Relaxed crystal structures

MnFe4CoSi2 (Pmm2), relaxed in r2SCAN:
{"group": "Pmm2", "cell": {"a": 4.009, "b": 4.011, "c": 5.531}, "sites": [["Si", "1a", 0, 0, 0], ["Mn", "1d", 0.5, 0.5, -0.003], ["Si", "1d", 0.5, 0.5, 0.4781], ["Fe", "1a", 0, 0, 0.4966], ["Co", "1b", 0, 0.5, 0.2407], ["Fe", "1c", 0.5, 0, 0.2428], ["Fe", "1b", 0, 0.5, 0.7474], ["Fe", "1c", 0.5, 0, 0.7449]]}

ZrNbFe3Co (R3m), relaxed in r2SCAN:
{"group": "R3m", "cell": {"a": 4.95, "c": 12.023}, "sites": [["Co", "3a", 0, 0, 0], ["Fe", "9b", 0.4994, 0.5006, 0.5001], ["Zr", "3a", 0, 0, 0.3746], ["Nb", "3a", 0, 0, 0.6249]]}

Fe2N (Pnnm), relaxed in r2SCAN:
{"group": "Pnnm", "cell": {"a": 4.803, "b": 4.448, "c": 2.813}, "sites": [["N", "2a", 0, 0, 0], ["Fe", "4g", 0.3345, 0.2306, 0]]}

TiFe3 (Fm-3m), relaxed in r2SCAN:
{"group": "Fm-3m", "cell": {"a": 5.837}, "sites": [["Ti", "4a", 0, 0, 0], ["Fe", "4b", 0.5, 0.5, 0.5], ["Fe", "8c", 0.25, 0.25, 0.25]]}

TiFe6Si (P4/mmm), relaxed in r2SCAN:
{"group": "P4/mmm", "cell": {"a": 4.077, "c": 5.73}, "sites": [["Ti", "1a", 0, 0, 0], ["Fe", "1c", 0.5, 0.5, 0], ["Si", "1d", 0.5, 0.5, 0.5], ["Fe", "1b", 0, 0, 0.5], ["Fe", "4i", 0, 0.5, 0.2568]]}
